Relaxed structures: amorphous Zn74Si14W12 oxide

A learned potential made each cell by melting and quenching, and DFT then relaxed it at 0 K.

A cell of the glass, with its volume free (O58Si6W5Zn31), relaxed in r2SCAN+rVV10:
100
Lattice="10.7048 0 0 0 10.7048 0 0 0 10.7048" pbc="T T T"
Zn 6.883 7.654 0.416
O 0.205 10.646 0.449
O 5.562 6.017 0.502
Zn 9.804 3.384 0.606
Zn 1.567 9.07 0.585
O 0.532 7.451 0.671
O 5.462 2.995 0.798
O 8.269 6.301 0.829
Zn 7.01 4.761 0.879
W 1.606 5.716 0.988
O 8.104 3.331 1.405
Zn 1.234 1.154 1.491
Zn 7.101 1.739 1.457
O 2.568 4.254 1.486
O 5.855 0.288 1.75
O 2.73 7.01 1.82
O 8.742 0.282 1.879
Zn 3.946 2.964 2.002
Zn 4.648 6.829 2.048
O 6.014 8.328 2.062
O 3.017 1.242 2.246
O 0.085 2.507 2.167
O 0.389 5.558 2.511
Zn 9.282 6.496 2.471
O 1.695 9.786 2.628
Si 5.772 9.755 2.778
Zn 1.084 7.916 2.994
Si 2.931 10.639 3.249
Zn 9.374 1.679 3.252
O 9.888 8.084 3.267
Zn 8.961 9.656 3.345
Zn 0.796 3.901 3.385
O 4.251 9.686 3.362
O 8.249 5.217 3.587
O 4.534 3.349 3.816
O 4.998 6.046 3.778
O 6.819 9.961 4.044
O 7.586 2.416 4.136
O 1.992 7.1 4.538
Si 4.95 4.68 4.641
O 9.286 0.258 4.786
O 2.742 0.524 4.755
O 9.917 3.275 4.773
O 1.852 3.497 4.91
W 8.216 4.043 4.866
Zn 3.42 2.324 5.086
Zn 3.796 6.978 5.181
Zn 7.557 0.875 5.412
Zn 6.486 8.635 5.366
O 6.337 4.296 5.457
O 7.623 7.118 5.514
O 10.333 6.668 5.756
O 4.016 5.059 5.924
Si 1.082 7.411 5.852
Zn 0.531 2.555 6.016
O 0.987 8.995 6.05
O 4.915 7.99 6.269
Zn 2.188 4.788 6.412
Zn 10.099 10.152 6.393
Zn 2.257 10.418 6.44
O 8.587 4.793 6.509
O 0.652 0.879 6.855
O 4.199 2.254 6.876
W 8.82 6.893 6.856
O 7.069 1.719 7.046
O 1.847 6.622 7.047
Zn 5.863 3.367 7.134
O 9.152 8.607 7.129
O 6.351 9.727 7.225
Zn 5.296 0.679 7.572
O 1.223 3.64 7.648
O 3.593 10.19 7.883
O 7.048 7.026 8.054
W 5.685 8.182 8.075
Zn 2.827 2.656 8.289
O 9.618 6.227 8.492
O 4.235 7.186 8.616
Zn 0.224 1.403 8.703
Zn 10.559 4.507 8.726
Zn 2.229 7.465 8.721
Zn 7.98 2.128 8.756
O 9.558 10.69 8.903
O 6.505 3.514 9.041
O 1.499 9.176 9.092
Si 2.651 10.333 9.234
O 2.057 1.163 9.34
O 9.714 2.789 9.335
O 3.967 3.749 9.429
O 5.059 1.301 9.475
O 5.941 8.914 9.769
Si 5.257 2.861 9.891
Zn 4.273 5.62 9.856
O 2.35 6.002 9.999
Zn 9.686 6.89 10.325
O 7.666 0.902 10.351
W 9.112 10.47 10.646
O 0.152 4.889 10.682
O 8.607 8.764 10.66
O 3.322 9.928 10.669
Zn 5.203 10.491 10.696

A cell of the glass, with its volume free (O58Si6W5Zn31), relaxed in r2SCAN+rVV10:
100
Lattice="10.7366 0 0 0 10.7366 0 0 0 10.7366" pbc="T T T"
W 6.661 3.682 0.046
O 8.249 9.176 0.019
O 4.903 3.224 0.364
O 2.666 9.827 0.375
W 4.589 10.552 0.412
Zn 0.159 7.181 0.555
O 0.225 9.168 0.705
Zn 6.061 7.085 0.82
O 4.882 8.751 0.841
O 7.324 5.049 1.03
O 4.489 5.879 0.952
Zn 0.129 1.673 1.066
O 2.373 3.632 1.232
Zn 3.108 8.006 1.278
O 8.952 0.676 1.385
O 9.658 3.121 1.646
Zn 0.519 4.412 1.607
O 4.416 0.686 1.944
Zn 8.664 9.457 1.869
O 6.971 2.519 1.963
W 3.698 4.596 1.962
Si 8.522 2.028 2.174
O 10.366 6.112 2.171
O 1.3 0.983 2.431
Zn 8.464 5.86 2.402
O 7.309 7.486 2.352
Zn 0.932 9.847 2.521
O 2.023 8.304 2.85
O 6.803 9.97 2.982
O 2.679 5.568 3.052
Zn 5.842 0.941 3.185
O 4.771 3.832 3.173
O 9.944 9.082 3.292
O 4.892 7.315 3.453
Zn 0.184 7.408 3.522
O 0.827 3.339 3.583
Zn 6.628 3.612 3.707
O 8.624 1.922 3.797
W 6.322 8.354 3.762
Si 1.309 1.768 3.867
O 8.056 4.856 4.075
Zn 2.94 7.224 4.141
Zn 9.612 3.539 4.211
O 2.707 1.622 4.674
O 5.956 2.04 4.75
O 0.26 0.929 4.798
Zn 9.757 10.106 4.935
Zn 1.285 4.692 4.998
O 1.04 6.58 4.991
O 5.178 9.377 4.968
O 7.356 7.719 5.107
Zn 4.208 2.554 5.424
Zn 7.646 1.433 5.616
Zn 7.606 5.879 5.773
O 8.106 10.394 5.81
O 10.418 3.788 5.929
O 2.96 4.264 5.862
Zn 1.639 0.181 6.002
O 3.401 7.6 6.032
Si 4.36 8.937 6.324
O 0.364 9.336 6.266
Zn 3.958 5.731 6.521
Zn 1.181 7.656 6.575
O 7.914 3.054 6.663
O 5.873 5.545 6.657
O 3.359 10.133 6.715
Zn 7.285 9.111 6.882
Si 9.267 3.91 7.063
Zn 2.436 3.068 7.268
O 8.793 5.46 7.267
Zn 6.191 3.705 7.389
O 5.501 8.54 7.416
O 4.563 2.675 7.464
O 1.548 1.446 7.567
Zn 10.118 9.672 7.926
O 1.058 6.295 7.999
O 8.552 8.425 8.173
Zn 5.698 6.649 8.334
Zn 2.683 0.042 8.393
O 9.926 3.51 8.5
O 9.235 0.473 8.576
O 3.748 6.216 8.6
Zn 10.665 1.711 8.653
O 1.229 9.445 8.898
O 2.528 3.918 9.079
O 6.374 4.52 9.212
Zn 9.757 5.313 9.191
W 2.106 5.717 9.332
Zn 4.054 2.692 9.393
O 3.848 0.785 9.701
Si 8.217 7.963 9.697
O 6.746 7.265 9.769
Zn 8.156 0.384 10.125
O 7.762 2.443 10.197
O 9.333 6.863 10.16
O 0.81 0.851 10.296
O 0.619 5.086 10.428
Si 1.182 9.993 10.422
O 6.228 0.183 10.628
O 2.156 7.01 10.668

A cell of the glass, with its volume free (O58Si6W5Zn31), relaxed in r2SCAN+rVV10:
100
Lattice="10.5937 0 0 0 10.5937 0 0 0 10.5937" pbc="T T T"
O 4.993 2.021 0.097
O 2.023 1.033 0.48
Zn 10.417 7.986 0.459
Zn 6.192 3.638 0.688
O 2.682 6.281 0.76
O 8.825 9.346 0.836
Zn 1.528 4.74 0.924
Zn 9.014 4.727 1.124
O 4.745 7.773 1.073
Si 5.363 9.292 1.101
O 8.05 1.379 1.237
O 2.977 3.363 1.212
O 1.448 9.041 1.226
O 9.542 6.544 1.393
O 4.188 10.402 1.361
W 3.724 1.748 1.493
Zn 0.508 1.934 1.553
O 0.122 3.815 1.889
O 7.351 4.138 2.153
O 6.528 9.612 2.191
W 3.237 6.865 2.447
W 8.622 10.348 2.383
O 10.257 0.535 2.581
O 4.944 2.001 2.814
Zn 2.01 9.906 2.874
O 2.445 1.259 2.968
O 4.421 5.692 3.042
Zn 8.941 7.007 3.154
O 3.469 8.523 3.209
O 1.748 6.439 3.296
Zn 6.264 5.221 3.376
Zn 5.798 0.248 3.537
Zn 7.945 2.745 3.514
O 9.025 8.988 3.541
O 7.676 0.79 3.654
Zn 0.073 4.167 3.768
O 7.029 6.962 3.811
O 9.703 2.641 4.51
O 9.779 5.762 4.461
Zn 3.518 1.631 4.613
O 1.237 9.963 4.642
Zn 0.388 1.16 4.784
O 6.963 4.034 4.765
O 4.503 10.538 4.929
O 1.585 4.37 5.081
Zn 3.907 8.695 5.108
Zn 0.848 6.373 5.35
Si 6.703 7.533 5.308
O 4.558 3.07 5.462
O 6.971 9.147 5.453
Zn 8.85 9.555 5.572
Zn 8.482 5.069 5.701
O 5.124 7.312 5.697
O 2.284 7.775 5.836
O 2.056 1.935 5.887
Si 1.178 8.987 5.927
O 6.947 1.617 6.093
O 10.336 8.22 6.095
O 9.813 0.462 6.311
O 7.708 6.772 6.321
Zn 5.964 10.576 6.32
Zn 9.018 2.181 6.445
W 6.077 3.253 6.386
W 1.777 3.604 6.707
O 8.098 3.708 7.049
Zn 4.401 6.092 7.048
O 5.954 4.945 7.231
O 0.724 5.519 7.238
O 1.594 9.769 7.302
O 0.216 3.001 7.42
O 3.161 4.579 7.451
Zn 8.939 7.479 7.611
O 4.819 10.531 7.843
Zn 2.929 0.544 7.91
O 5.531 2.579 8.047
O 8.547 9.229 8.056
Zn 10.202 10.307 8.052
O 2.579 2.36 8.481
O 3.909 7.249 8.548
Zn 2.101 8.091 8.496
Zn 7.488 4.677 8.636
O 9.087 5.883 8.731
Si 0.136 5.746 8.751
Zn 4.698 8.936 8.873
Zn 4.118 3.525 9.028
Zn 5.86 1.026 9.182
O 7.831 1.069 9.241
Zn 0.862 2.662 9.305
O 0.593 7.238 9.29
O 2.889 9.648 9.565
O 0.702 4.601 9.753
Zn 7.946 9.687 9.757
O 0.291 10.018 9.772
O 5.288 4.758 10.004
O 8.009 3.567 10.246
O 6.002 9.541 10.187
Zn 4.376 6.38 10.257
Si 8.506 1.989 10.393
O 10.114 1.971 10.383
Si 1.684 10.086 10.568

A cell of the glass, with its volume free (O58Si6W5Zn31), relaxed in r2SCAN+rVV10:
100
Lattice="10.7583 0 0 0 10.7583 0 0 0 10.7583" pbc="T T T"
Zn 10.749 7.602 0.01
O 8.311 9.834 0.346
O 6.918 1.291 0.457
O 3.868 5.941 0.51
Zn 4.959 1.396 0.747
Zn 7.701 8.063 0.768
O 0.751 9.138 0.923
O 4.895 3.417 0.953
O 5.79 8.184 1.193
Si 7.957 0.341 1.295
O 1.77 1.362 1.275
Zn 8.905 5.21 1.307
O 9.33 7.098 1.332
O 3.29 9.193 1.368
O 6.828 5.409 1.468
O 9.418 1.055 1.569
W 0.735 2.978 1.84
O 9.94 3.843 2.132
Si 1.876 8.851 2.06
O 1.976 4.158 2.233
Zn 2.855 5.88 2.213
W 5.668 4.277 2.284
O 4.58 0.686 2.474
Zn 4.988 9.444 2.451
O 1.705 7.34 2.635
O 7.228 10.625 2.706
Zn 2.69 0.9 2.97
Zn 10.385 7.393 2.982
Zn 10.365 0.02 3.082
O 6.569 3.077 3.192
O 1.61 9.919 3.286
O 0.7 1.88 3.407
O 4.381 5.019 3.353
O 9.681 9.033 3.549
Zn 6.059 1.149 3.685
Zn 7.855 8.97 3.777
O 10.427 5.806 4.016
O 6.515 7.687 4.242
O 4.304 9.201 4.331
O 9.479 0.696 4.835
O 2.843 0.914 4.996
Zn 2.477 9.717 5.054
Zn 0.249 2.023 5.223
O 5.379 1.744 5.376
Zn 3.887 4.819 5.42
O 4.007 6.774 5.509
W 5.227 8.036 5.481
O 7.176 9.97 5.466
O 9.895 3.666 5.597
O 1.769 5.147 5.682
W 10.737 5.284 5.687
Si 3.874 1.647 5.998
W 8.47 0.155 6.264
O 5.716 4.688 6.291
O 3.405 3.164 6.362
O 10.03 6.728 6.514
Zn 6.377 2.893 6.636
O 8.051 1.873 6.662
O 1.684 9.182 6.708
O 6.36 7.193 6.939
O 4.791 9.084 6.975
O 9.905 10.037 6.987
O 0.778 1.915 7.061
Zn 0.038 8.284 7.209
O 3.993 0.861 7.412
Si 6.373 5.637 7.445
Zn 1.918 3.655 7.528
Zn 9.803 2.884 7.588
O 7.924 5.179 7.643
Zn 0.96 0.157 7.797
O 0.199 4.511 7.815
Zn 3.073 8.631 7.881
O 7.661 10.384 8.141
Zn 6.349 8.902 8.373
O 6.169 2.744 8.602
Zn 8.674 6.6 8.806
O 5.661 5.372 8.925
Si 3.934 0.42 8.961
O 2.958 4.658 9.024
O 10.02 7.995 9.009
O 2.547 10.311 9.097
Zn 7.135 1.172 9.217
O 8.809 2.337 9.15
Zn 7.682 3.931 9.236
Zn 4.562 3.581 9.272
O 3.415 7.435 9.297
Zn 9.189 9.753 9.333
O 10.718 0.183 9.503
O 5.099 10.151 9.5
O 7.139 7.603 9.634
Zn 0.081 4.748 9.714
O 3.915 1.723 9.91
Si 2.863 6.011 9.951
O 8.955 5.097 10.146
O 1.3 6.153 10.418
Zn 9.968 1.675 10.466
Zn 5.808 6.436 10.595
Zn 4.382 8.653 10.622
O 0.52 3.118 10.734
Zn 1.446 10.747 10.73

A cell of the glass, with its volume free (O59Si6W5Zn32), relaxed in r2SCAN+rVV10:
102
Lattice="10.7523 0 0 0 10.7523 0 0 0 10.7523" pbc="T T T"
O 5.24 3.043 0.095
W 8.73 10.638 0.147
Zn 2.463 4.423 0.745
O 4.335 5.423 0.698
O 4.289 8.109 0.788
O 4.953 10.629 0.849
O 8.882 3.026 0.904
O 1.442 6.024 1.048
O 1.157 9.055 1.117
Zn 2.538 7.531 1.244
O 7.327 7.121 1.541
Zn 1.695 1.524 1.55
Zn 5.464 6.736 1.591
O 8.261 0.085 1.85
Zn 4.673 3.012 1.974
O 2.656 3.137 2.151
O 10.677 1.58 2.367
Si 9.637 2.824 2.362
Zn 0.269 5.989 2.625
Zn 4.27 10.642 2.628
O 2.326 0.055 2.721
Si 1.442 9.417 2.695
O 10.444 4.148 2.756
O 9.702 7.245 2.877
O 5.371 1.557 3.016
Si 8.102 7.175 2.973
Zn 7.242 1.059 3.153
O 5.137 4.474 3.213
O 2.327 8.126 3.18
O 8.438 2.594 3.454
O 5.342 7.178 3.562
Zn 1.536 3.679 3.671
O 0.208 9.716 3.706
O 7.612 5.848 3.889
O 7.814 8.493 3.894
Zn 0.31 0.789 4.24
O 1.37 5.549 4.244
O 4.506 9.996 4.422
W 5.624 5.579 4.478
Zn 8.385 4.066 4.653
Zn 2.594 6.924 4.698
Zn 9.66 8.644 4.666
Zn 6.113 8.91 4.677
Zn 4.827 1.25 4.831
O 7.053 0.17 4.868
O 0.586 2.512 4.998
O 3.317 2.558 5.178
O 4.149 5.772 5.518
O 6.571 4.402 5.627
Zn 0.226 5.537 5.811
Zn 3.121 9.797 5.769
O 1.742 0.387 5.976
O 10.019 7.298 6.033
O 9.404 10.428 6.012
Si 7.962 0.402 6.173
O 6.432 7.351 6.225
O 9.291 4.649 6.251
O 2.735 7.944 6.329
W 1.989 2.407 6.381
Zn 8.228 6.318 6.533
O 8.031 1.969 6.6
O 5.267 1.361 6.692
O 1.58 4.212 6.753
Zn 6.327 2.986 6.858
Zn 4.568 7.283 6.941
O 4.677 9.466 7.101
Zn 0.181 0.019 7.186
Zn 9.441 3.083 7.412
O 7.086 10.371 7.416
Si 5.444 0.036 7.58
O 0.229 1.936 7.649
Zn 7.069 8.412 7.836
O 2.872 2.012 7.883
Zn 10.18 7.836 7.93
Zn 2.075 8.218 8.095
Zn 2.305 5.115 8.27
O 8.428 7.187 8.362
O 5.666 3.616 8.522
O 4.154 6.07 8.495
O 0.504 9.379 8.454
O 1.046 6.596 8.572
O 4.97 0.365 9.106
O 8.51 3.447 9.164
Zn 0.855 2.089 9.466
O 6.062 8.649 9.537
O 3.02 9.206 9.518
Zn 3.806 1.992 9.673
O 3.066 4.019 9.685
W 4.966 4.888 9.718
O 7.522 0.744 9.926
Zn 6.879 2.55 9.89
O 6.455 5.795 9.985
O 0.259 3.789 10.155
Zn 0.354 6.03 10.224
Zn 1.226 10.097 10.214
W 4.658 9.443 10.293
O 10.328 0.582 10.426
Si 9.405 3.974 10.412
Zn 8.014 7.018 10.382
O 2.197 1.136 10.486
O 8.758 8.921 10.484
O 9.31 5.568 10.729

A cell of the glass, with its volume free (O58Si6W5Zn31), relaxed in r2SCAN+rVV10:
100
Lattice="10.6201 0 0 0 10.6201 0 0 0 10.6201" pbc="T T T"
Zn 3.504 4.692 0.012
W 5.316 9.606 0.159
Zn 5.664 6.251 0.258
O 5.351 0.851 0.406
Zn 8.371 9.665 0.442
Zn 3.506 1.652 0.456
O 9.613 3.8 0.537
W 0.424 0.584 0.681
O 1.767 4.237 0.764
Zn 6.147 2.632 0.924
O 2.225 0.31 1.026
O 3.825 6.448 1.009
O 4.205 3.279 1.233
O 8.673 7.884 1.175
O 3.943 9.161 1.199
O 9.305 0.477 1.385
O 6.566 9.201 1.362
Zn 8.365 4.712 1.799
O 6.589 5.668 1.892
O 1.296 8.137 1.864
O 0.653 1.835 2.14
O 7.38 3.077 2.325
W 2.797 7.271 2.29
Zn 7.163 7.451 2.409
Zn 10.138 7.535 2.406
Zn 2.923 3.925 2.712
O 9.674 5.707 2.776
Zn 8.569 1.631 2.856
Zn 3.136 10.19 2.893
O 2.149 5.801 2.99
O 7.163 0.437 3.428
Zn 6.226 4.313 3.439
O 4.397 0.823 3.644
O 3.539 8.236 3.639
Si 0.897 1.588 3.739
O 9.414 8.785 3.781
O 4.37 4.454 3.979
O 1.675 0.208 4.116
O 1.96 2.809 4.149
O 6.576 7.77 4.188
O 9.972 1.649 4.293
Si 5.876 0.75 4.379
Zn 7.6 9.417 4.392
Zn 9.422 5.22 4.538
O 7.519 4.712 4.888
O 5.924 2.242 5.022
Zn 3.769 2.012 5.195
Si 9.873 8.485 5.312
O 0.858 8.522 5.421
Si 3.953 4.927 5.49
Zn 5.107 8.352 5.509
O 5.939 10.161 5.471
O 2.403 5.421 5.552
Zn 7.112 6.49 5.58
Zn 1.357 3.772 5.806
O 9.226 7.041 5.763
Zn 2.131 9.977 5.996
Zn 9.665 0.874 6.099
Zn 7.203 3.18 6.096
O 10.259 4.568 6.1
O 4.971 6.026 6.062
Zn 2.069 7.161 6.097
O 9.052 9.647 6.199
O 3.823 3.572 6.43
O 3.454 8.443 6.575
O 3.348 0.739 6.724
O 0.637 1.992 6.691
O 6.63 7.709 7.108
O 8.367 1.956 7.157
Zn 9.92 6.089 7.337
Zn 9.83 3.213 7.429
O 6.77 4.427 7.661
O 0.959 7.009 7.756
Zn 7.842 8.967 7.87
O 1.046 9.817 7.879
O 5.533 1.748 7.954
Zn 5.671 6.296 7.959
Si 4.173 0.899 8.121
Zn 4.883 3.589 8.084
Zn 1.55 1.965 8.307
Zn 3.87 8.333 8.429
Zn 7.294 1.319 8.715
O 1.054 3.949 8.735
O 9.211 4.639 8.686
O 9.417 8.002 8.707
W 0.738 8.439 8.932
O 4.421 10.148 8.954
O 3.248 1.873 9.117
Si 7.615 4.39 9.066
O 4.607 5.16 9.187
O 7.358 10.136 9.43
O 2.337 8.139 9.665
O 5.368 7.97 9.793
O 0.345 1.638 9.902
O 7.215 3.032 9.865
O 7.297 5.783 9.851
Zn 8.796 6.933 10.183
W 0.351 4.55 10.299
O 0.153 6.335 10.334
O 0.103 9.549 10.472
